Relaxed structures: P4/mmm TiAl(101) on P42/mnm MoO2(101)

2 cells of TiAl(101) on 1 of MoO2(101), with [10-1] along [010]; the film is strained by −0.1% and −0.5% in the plane and +0.2% along its normal. The learned potential PET-MAD placed the film on the substrate, for up to three pairs of terminations. DFT then relaxed up to 6 Å on each side of the interface, with the rest of the substrate held and the rest of the film rigid, and the same atoms of each slab alone.

The interface (10 Al, 10 Mo, 20 O and 10 Ti atoms), relaxed in r2SCAN+rVV10:
50
Lattice="4.912 0 0 0 5.6079 0 0 0 35.84" pbc="T T F"
O 1.121 1.42 7.109
O 1.338 4.228 7.11
Mo 2.301 2.648 7.847
Mo 0.161 5.453 7.847
O 3.556 1.129 8.308
O 3.813 3.932 8.306
O 1.081 0.258 9.46
O 1.376 3.062 9.458
Mo 2.52 1.494 10.02
Mo 4.85 4.297 10.017
O 3.924 2.633 10.778
O 3.447 5.438 10.779
O 1.475 1.468 11.807
O 0.985 4.268 11.809
Mo 0 2.611 12.553
Mo 2.456 5.415 12.553
O 3.856 1.02 13.11
O 3.519 3.827 13.098
O 1.423 0.245 14.24
O 1.039 3.045 14.206
Mo 4.844 1.473 14.743
Mo 2.517 4.247 14.732
O 3.374 2.53 15.476
O 3.986 5.363 15.519
O 1.671 4.198 16.567
O 0.706 1.515 16.706
Mo 0.237 5.189 17.23
Mo 2.451 2.442 17.444
O 4.014 3.68 17.814
O 3.403 0.591 18.144
Ti 4.769 2.035 18.562
Al 1.959 0.649 19.458
Ti 4.24 4.848 19.498
Al 1.762 3.57 19.666
Al 0.246 0.752 21.686
Ti 2.746 2.112 21.745
Al 0.221 3.5 21.764
Ti 2.64 4.933 21.792
Al 3.542 0.731 24.065
Ti 1.086 2.133 24.065
Al 3.542 3.535 24.065
Ti 1.086 4.937 24.065
Al 1.951 0.731 26.382
Ti 4.407 2.131 26.355
Al 1.951 3.535 26.382
Ti 4.407 4.935 26.355
Ti 2.812 2.129 28.638
Ti 2.812 4.933 28.638
Al 0.374 0.725 28.764
Al 0.374 3.529 28.764

The strained slab of P4/mmm TiAl(101) alone (10 Al and 10 Ti atoms), relaxed in r2SCAN+rVV10:
20
Lattice="4.912 0 0 0 5.6079 0 0 0 22.4" pbc="T T F"
Al 1.874 0.569 6.523
Al 1.874 3.373 6.523
Ti 4.341 1.971 6.647
Ti 4.341 4.775 6.647
Al 0.322 0.57 8.883
Ti 2.768 1.972 8.894
Al 0.322 3.374 8.883
Ti 2.769 4.776 8.894
Al 3.659 0.571 11.197
Ti 1.203 1.972 11.197
Al 3.659 3.374 11.197
Ti 1.203 4.776 11.197
Al 2.068 0.571 13.514
Ti 4.524 1.971 13.487
Al 2.068 3.374 13.514
Ti 4.524 4.774 13.487
Ti 2.929 1.969 15.77
Ti 2.929 4.773 15.77
Al 0.491 0.565 15.896
Al 0.491 3.369 15.896
